Relaxed structures: P4mm BaTiO3(100) on I-42d ZnSiAs2(100)

4 cells of BaTiO3(100) on 1 of ZnSiAs2(100), with [011] along [010]; the film is strained by −1.1% and −4.0% in the plane and +4.2% along its normal. The learned potential PET-MAD placed the film on the substrate, for up to three pairs of terminations. DFT then relaxed up to 6 Å on each side of the interface, with the rest of the substrate held and the rest of the film rigid, and the same atoms of each slab alone.

The interface (32 As, 20 Ba, 60 O, 16 Si, 20 Ti and 16 Zn atoms), relaxed in r2SCAN+rVV10:
164
Lattice="5.5918 0 0 0 10.9018 0 0 0 56" pbc="T T F"
As 1.087 0.588 6.839
As 4.821 9.709 6.992
Si 2.855 10.704 8.316
Zn 0.359 2.205 8.497
Si 0.398 8.126 8.47
Zn 2.111 6.354 8.629
As 4.31 6.88 9.638
As 4.02 1.402 9.653
As 1.393 4.137 9.665
As 1.541 9.562 9.91
Zn 5.534 0.068 11.103
Si 2.773 2.779 11.09
Si 5.543 5.436 11.063
Zn 2.883 8.112 11.198
As 4.194 4.088 12.436
As 1.468 1.363 12.507
As 1.327 6.814 12.507
As 4.194 9.539 12.577
Si 2.796 0 13.905
Zn 0 2.725 13.905
Zn 2.796 5.451 13.905
Si 0 8.176 13.905
As 1.398 9.539 15.232
As 4.123 1.363 15.303
As 4.264 6.814 15.303
As 1.398 4.088 15.373
Zn 0 0 16.701
Si 2.796 2.725 16.701
Si 0 5.451 16.701
Zn 2.796 8.176 16.701
As 4.194 4.088 18.028
As 1.468 1.363 18.099
As 1.327 6.814 18.099
As 4.194 9.539 18.169
Si 2.796 0 19.497
Zn 0 2.725 19.497
Zn 2.796 5.451 19.497
Si 0 8.176 19.497
As 1.398 9.539 20.824
As 4.123 1.363 20.895
As 4.264 6.814 20.895
As 1.398 4.088 20.965
Zn 0 0 22.292
Si 2.796 2.725 22.292
Si 0 5.451 22.292
Zn 2.796 8.176 22.292
As 4.172 4.108 23.608
As 1.533 1.277 23.678
As 1.283 6.892 23.69
As 4.245 9.488 23.782
Zn 5.537 2.616 24.924
Zn 2.802 5.582 25.003
Si 2.862 10.815 25.119
Si 0.034 8.222 25.225
As 1.337 4.101 26.225
As 4.193 1.282 26.463
As 4.155 6.901 26.548
As 1.435 9.636 26.63
Si 2.36 2.425 27.539
Si 5.414 5.232 27.632
Zn 0.644 0.753 28.006
Zn 2.831 8.251 28.187
As 4.241 3.357 28.665
As 1.507 6.237 28.833
O 3.552 8.917 29.925
O 0.901 0.704 30.062
O 3.737 0.792 30.518
O 3.868 3.592 30.485
O 0.837 8.993 30.469
Ti 5.152 1.928 30.649
O 1.058 3.463 30.578
O 0.918 6.32 30.604
O 3.762 6.262 30.557
Ti 4.972 7.623 30.644
Ti 2.232 10.226 30.553
Ti 2.304 4.743 30.723
O 2.316 10.268 32.344
O 4.994 7.682 32.444
O 5.192 2.073 32.476
O 2.341 4.851 32.571
Ba 2.355 2.09 32.692
Ba 5.12 4.843 32.664
Ba 2.251 7.559 32.689
Ba 5.1 10.295 32.722
O 0.925 0.748 34.635
O 3.709 0.745 34.647
O 3.72 3.474 34.638
O 0.892 6.217 34.632
O 0.903 8.94 34.648
O 3.692 8.938 34.648
O 0.917 3.473 34.664
O 3.704 6.217 34.664
Ti 5.12 2.122 34.846
Ti 2.314 4.837 34.826
Ti 5.089 7.561 34.858
Ti 2.309 10.287 34.872
O 5.099 2.125 36.678
O 2.303 4.85 36.678
O 5.099 7.576 36.678
O 2.303 10.301 36.678
Ba 2.313 2.106 36.842
Ba 5.109 4.832 36.842
Ba 2.313 7.557 36.842
Ba 5.109 10.282 36.842
O 0.902 0.794 38.82
O 3.7 0.786 38.82
O 0.904 3.512 38.82
O 3.698 3.52 38.82
O 0.902 6.245 38.82
O 3.7 6.237 38.82
O 0.904 8.963 38.82
O 3.698 8.971 38.82
Ti 5.116 2.073 38.988
Ti 2.32 4.799 38.988
Ti 5.116 7.524 38.988
Ti 2.32 10.25 38.988
O 5.099 2.125 40.823
O 2.303 4.85 40.823
O 5.099 7.576 40.823
O 2.303 10.301 40.823
Ba 2.313 2.106 40.987
Ba 5.109 4.832 40.987
Ba 2.313 7.557 40.987
Ba 5.109 10.282 40.987
O 0.902 0.794 42.965
O 3.7 0.786 42.965
O 0.904 3.512 42.965
O 3.698 3.52 42.965
O 0.902 6.245 42.965
O 3.7 6.237 42.965
O 0.904 8.963 42.965
O 3.698 8.971 42.965
Ti 5.116 2.073 43.134
Ti 2.32 4.799 43.134
Ti 5.116 7.524 43.134
Ti 2.32 10.25 43.134
Ba 2.312 2.107 45.049
O 5.103 2.115 45.016
O 2.307 4.841 45.016
Ba 5.108 4.832 45.049
Ba 2.312 7.558 45.049
O 5.103 7.566 45.016
O 2.307 10.292 45.016
Ba 5.108 10.283 45.049
O 0.909 0.748 47.117
O 3.706 0.748 47.117
O 0.91 3.473 47.117
O 3.705 3.474 47.117
O 0.909 6.199 47.117
O 3.706 6.199 47.117
O 0.91 8.924 47.117
O 3.705 8.924 47.117
Ti 5.104 2.11 47.178
Ti 2.308 4.835 47.178
Ti 5.104 7.56 47.178
Ti 2.308 10.286 47.178
Ba 2.313 2.113 49.061
O 5.101 2.111 49.064
O 2.305 4.836 49.064
Ba 5.109 4.839 49.061
Ba 2.313 7.564 49.061
O 5.101 7.562 49.064
O 2.305 10.287 49.064
Ba 5.109 10.29 49.061

The strained slab of P4mm BaTiO3(100) alone (20 Ba, 60 O and 20 Ti atoms), relaxed in r2SCAN+rVV10:
100
Lattice="5.5918 0 0 0 10.9018 0 0 0 32" pbc="T T F"
O 0.833 0.782 6.748
O 3.628 0.781 6.747
O 0.833 3.506 6.747
O 3.628 3.508 6.748
O 0.833 6.233 6.748
O 3.628 6.232 6.747
O 0.833 8.957 6.747
O 3.628 8.959 6.748
Ti 5.106 2.144 6.915
Ti 2.31 4.87 6.915
Ti 5.106 7.595 6.915
Ti 2.31 10.32 6.915
Ba 2.286 2.144 8.815
O 5.064 2.144 8.756
O 2.268 4.87 8.756
Ba 5.082 4.869 8.815
Ba 2.286 7.595 8.815
O 5.064 7.595 8.756
O 2.268 10.321 8.756
Ba 5.082 10.32 8.815
O 0.861 0.782 10.852
O 3.657 0.783 10.851
O 0.861 3.509 10.851
O 3.657 3.508 10.852
O 0.861 6.233 10.852
O 3.657 6.234 10.851
O 0.861 8.96 10.851
O 3.657 8.959 10.852
Ti 5.113 2.141 10.961
Ti 2.317 4.866 10.961
Ti 5.113 7.591 10.961
Ti 2.317 10.317 10.961
O 5.077 2.151 12.83
O 2.281 4.877 12.83
O 5.077 7.602 12.83
O 2.281 10.327 12.83
Ba 2.291 2.132 12.994
Ba 5.087 4.858 12.994
Ba 2.291 7.583 12.994
Ba 5.087 10.309 12.994
O 0.88 0.821 14.972
O 3.678 0.812 14.972
O 0.882 3.538 14.972
O 3.676 3.546 14.972
O 0.88 6.272 14.972
O 3.678 6.263 14.972
O 0.882 8.989 14.972
O 3.676 8.997 14.972
Ti 5.094 2.1 15.141
Ti 2.298 4.825 15.141
Ti 5.094 7.551 15.141
Ti 2.298 10.276 15.141
O 5.077 2.151 16.975
O 2.281 4.877 16.975
O 5.077 7.602 16.975
O 2.281 10.327 16.975
Ba 2.291 2.132 17.139
Ba 5.087 4.858 17.139
Ba 2.291 7.583 17.139
Ba 5.087 10.309 17.139
O 0.88 0.821 19.117
O 3.678 0.812 19.118
O 0.882 3.538 19.118
O 3.676 3.546 19.117
O 0.88 6.272 19.117
O 3.678 6.263 19.118
O 0.882 8.989 19.118
O 3.676 8.997 19.117
Ti 5.094 2.1 19.286
Ti 2.298 4.825 19.286
Ti 5.094 7.551 19.286
Ti 2.298 10.276 19.286
Ba 2.291 2.133 21.201
O 5.081 2.142 21.168
O 2.285 4.867 21.168
Ba 5.087 4.859 21.201
Ba 2.291 7.584 21.201
O 5.081 7.592 21.168
O 2.285 10.318 21.168
Ba 5.087 10.31 21.201
O 0.887 0.774 23.269
O 3.684 0.774 23.27
Ti 5.083 2.136 23.33
O 0.888 3.5 23.27
O 3.683 3.5 23.269
Ti 2.287 4.861 23.33
O 0.887 6.225 23.269
O 3.684 6.225 23.27
Ti 5.083 7.587 23.33
O 0.888 8.95 23.27
O 3.683 8.951 23.269
Ti 2.287 10.312 23.33
Ba 2.291 2.139 25.213
O 5.079 2.137 25.216
O 2.283 4.863 25.216
Ba 5.087 4.865 25.213
Ba 2.291 7.59 25.213
O 5.079 7.588 25.216
O 2.283 10.314 25.216
Ba 5.087 10.316 25.213

The interface (32 As, 20 Ba, 60 O, 16 Si, 20 Ti and 16 Zn atoms), relaxed in r2SCAN+rVV10:
164
Lattice="5.5918 0 0 0 10.9018 0 0 0 57.6" pbc="T T F"
As 1.087 0.588 7.263
As 4.821 9.709 7.417
Si 2.855 10.704 8.741
Zn 0.359 2.205 8.921
Si 0.398 8.126 8.894
Zn 2.111 6.354 9.054
As 4.02 1.402 10.077
As 1.393 4.137 10.09
As 4.31 6.88 10.063
As 1.541 9.562 10.334
Zn 5.534 0.068 11.528
Si 2.773 2.779 11.514
Si 5.543 5.436 11.488
Zn 2.883 8.112 11.623
As 1.468 1.363 12.932
As 4.194 4.088 12.861
As 1.327 6.814 12.932
As 4.194 9.539 13.002
Si 2.796 0 14.329
Zn 0 2.725 14.329
Zn 2.796 5.451 14.329
Si 0 8.176 14.329
As 4.123 1.363 15.727
As 4.264 6.814 15.727
As 1.398 9.539 15.657
As 1.398 4.088 15.798
Zn 0 0 17.125
Si 2.796 2.725 17.125
Si 0 5.451 17.125
Zn 2.796 8.176 17.125
As 1.468 1.363 18.523
As 4.194 4.088 18.453
As 1.327 6.814 18.523
As 4.194 9.539 18.594
Si 2.796 0 19.921
Zn 0 2.725 19.921
Zn 2.796 5.451 19.921
Si 0 8.176 19.921
As 1.398 9.539 21.249
As 4.123 1.363 21.319
As 4.264 6.814 21.319
As 1.398 4.088 21.39
Zn 0 0 22.717
Si 2.796 2.725 22.717
Si 0 5.451 22.717
Zn 2.796 8.176 22.717
As 4.187 4.087 24.035
As 1.485 1.337 24.129
As 1.319 6.834 24.126
As 4.215 9.512 24.168
Zn 5.555 2.708 25.488
Zn 2.78 5.452 25.488
Si 5.589 8.194 25.549
Si 2.847 10.852 25.506
As 4.066 1.36 26.933
As 1.384 4.074 26.906
As 4.295 6.756 26.913
As 1.414 9.563 26.893
Zn 0.636 0.803 27.907
Zn 2.52 7.749 28.114
Si 2.412 2.44 28.29
Si 5.556 5.296 28.31
As 4.381 3.463 29.466
As 0.761 7.097 29.662
O 3.874 4.017 31.095
O 1.245 6.538 31.315
Ba 1.169 3.842 31.818
Ba 3.901 6.677 31.831
Ba 3.921 1.131 31.884
Ba 1.118 9.413 31.925
O 1.127 1.145 31.978
O 3.905 9.381 31.976
O 2.535 5.254 33.715
O 5.321 5.253 33.7
O 2.581 2.59 33.788
O 5.283 2.593 33.792
O 2.481 7.936 33.815
O 5.359 7.934 33.804
Ti 1.121 1.176 33.886
Ti 3.912 9.364 33.888
O 2.523 10.716 33.912
O 5.318 10.716 33.903
Ti 3.93 3.915 34.09
Ti 1.12 6.616 34.064
O 1.126 1.219 35.866
O 3.928 3.934 35.88
O 1.121 6.578 35.86
O 3.923 9.309 35.873
Ba 3.919 1.126 35.995
Ba 1.127 3.849 36.02
Ba 3.917 6.691 36.015
Ba 1.121 9.404 35.994
O 2.527 2.512 37.985
O 5.324 2.504 37.984
O 2.528 5.229 37.984
O 5.323 5.238 37.985
O 2.527 7.963 37.985
O 5.324 7.955 37.984
O 2.528 10.68 37.984
O 5.323 10.689 37.985
Ti 1.11 1.225 38.153
Ti 3.906 3.95 38.153
Ti 1.11 6.676 38.153
Ti 3.906 9.401 38.153
O 1.128 1.174 39.987
O 3.924 3.899 39.987
O 1.128 6.625 39.987
O 3.924 9.35 39.987
Ba 3.913 1.192 40.151
Ba 1.117 3.918 40.151
Ba 3.913 6.643 40.151
Ba 1.117 9.369 40.151
O 2.527 2.512 42.13
O 5.324 2.504 42.13
O 2.528 5.229 42.13
O 5.323 5.238 42.13
O 2.527 7.963 42.13
O 5.324 7.955 42.13
O 2.528 10.68 42.13
O 5.323 10.689 42.13
Ti 1.11 1.225 42.298
Ti 3.906 3.95 42.298
Ti 1.11 6.676 42.298
Ti 3.906 9.401 42.298
O 1.128 1.174 44.132
O 3.924 3.899 44.132
O 1.128 6.625 44.132
O 3.924 9.35 44.132
Ba 3.913 1.192 44.296
Ba 1.117 3.918 44.296
Ba 3.913 6.643 44.296
Ba 1.117 9.369 44.296
Ti 1.125 1.192 46.318
O 2.516 2.541 46.251
O 5.317 2.54 46.25
Ti 3.921 3.917 46.318
O 2.521 5.265 46.25
O 5.312 5.267 46.251
Ti 1.125 6.643 46.318
O 2.516 7.992 46.251
O 5.317 7.99 46.25
Ti 3.921 9.368 46.318
O 2.521 10.716 46.25
O 5.312 10.718 46.251
O 1.122 1.175 48.278
Ba 3.918 1.193 48.35
Ba 1.122 3.918 48.35
O 3.918 3.9 48.278
O 1.122 6.626 48.278
Ba 3.918 6.644 48.35
Ba 1.122 9.369 48.35
O 3.918 9.351 48.278
Ti 1.123 1.268 50.212
Ti 3.919 3.993 50.212
Ti 1.123 6.718 50.212
Ti 3.919 9.444 50.212
O 2.499 2.466 50.325
O 5.332 2.466 50.323
O 2.536 5.191 50.323
O 5.295 5.192 50.325
O 2.499 7.917 50.325
O 5.332 7.917 50.323
O 2.536 10.642 50.323
O 5.295 10.643 50.325

The strained slab of P4mm BaTiO3(100) alone (20 Ba, 60 O and 20 Ti atoms), relaxed in r2SCAN+rVV10:
100
Lattice="5.5918 0 0 0 10.9018 0 0 0 32" pbc="T T F"
O 1.118 1.156 6.825
Ba 3.913 1.154 6.842
Ba 1.117 3.88 6.842
O 3.914 3.881 6.825
O 1.117 6.607 6.825
Ba 3.914 6.605 6.842
Ba 1.117 9.331 6.842
O 3.914 9.332 6.825
Ti 1.116 1.158 8.798
O 2.517 2.518 8.772
O 5.313 2.519 8.772
Ti 3.912 3.883 8.798
O 2.516 5.244 8.771
O 5.311 5.244 8.772
Ti 1.117 6.609 8.798
O 2.516 7.968 8.772
O 5.313 7.97 8.772
Ti 3.913 9.334 8.798
O 2.516 10.694 8.772
O 5.311 10.695 8.772
O 1.119 1.154 10.792
O 3.914 3.879 10.792
O 1.119 6.605 10.792
O 3.914 9.33 10.792
Ba 3.91 1.161 10.855
Ba 1.114 3.886 10.855
Ba 3.91 6.611 10.855
Ba 1.114 9.337 10.855
O 2.518 2.496 12.83
O 5.315 2.487 12.83
O 2.519 5.213 12.83
O 5.314 5.221 12.83
O 2.518 7.947 12.83
O 5.315 7.938 12.83
O 2.519 10.664 12.83
O 5.314 10.672 12.83
Ti 1.101 1.208 12.998
Ti 3.897 3.934 12.998
Ti 1.101 6.659 12.998
Ti 3.897 9.385 12.998
O 1.119 1.157 14.833
O 3.914 3.882 14.833
O 1.119 6.608 14.833
O 3.914 9.333 14.833
Ba 3.904 1.176 14.997
Ba 1.108 3.901 14.997
Ba 3.904 6.627 14.997
Ba 1.108 9.352 14.997
O 2.518 2.496 16.975
O 5.315 2.487 16.975
O 2.519 5.213 16.975
O 5.314 5.221 16.975
O 2.518 7.947 16.975
O 5.315 7.938 16.975
O 2.519 10.664 16.975
O 5.314 10.672 16.975
Ti 1.101 1.208 17.144
Ti 3.897 3.934 17.144
Ti 1.101 6.659 17.144
Ti 3.897 9.385 17.144
O 1.119 1.157 18.978
O 3.914 3.882 18.978
O 1.119 6.608 18.978
O 3.914 9.333 18.978
Ba 3.904 1.176 19.142
Ba 1.108 3.901 19.142
Ba 3.904 6.627 19.142
Ba 1.108 9.352 19.142
O 2.507 2.525 21.097
O 5.308 2.523 21.096
O 2.512 5.248 21.096
O 5.303 5.25 21.097
O 2.507 7.976 21.097
O 5.308 7.974 21.096
O 2.512 10.699 21.096
O 5.303 10.701 21.097
Ti 1.116 1.175 21.164
Ti 3.912 3.9 21.164
Ti 1.116 6.626 21.164
Ti 3.912 9.351 21.164
O 1.113 1.158 23.124
O 3.909 3.884 23.124
O 1.113 6.609 23.124
O 3.909 9.335 23.124
Ba 3.909 1.176 23.195
Ba 1.113 3.902 23.195
Ba 3.909 6.627 23.195
Ba 1.113 9.353 23.195
Ti 1.114 1.251 25.057
Ti 3.91 3.976 25.057
Ti 1.114 6.702 25.057
Ti 3.91 9.427 25.057
O 2.49 2.45 25.17
O 5.323 2.449 25.169
O 2.527 5.175 25.169
O 5.286 5.175 25.17
O 2.49 7.901 25.17
O 5.323 7.9 25.169
O 2.527 10.626 25.169
O 5.286 10.626 25.17
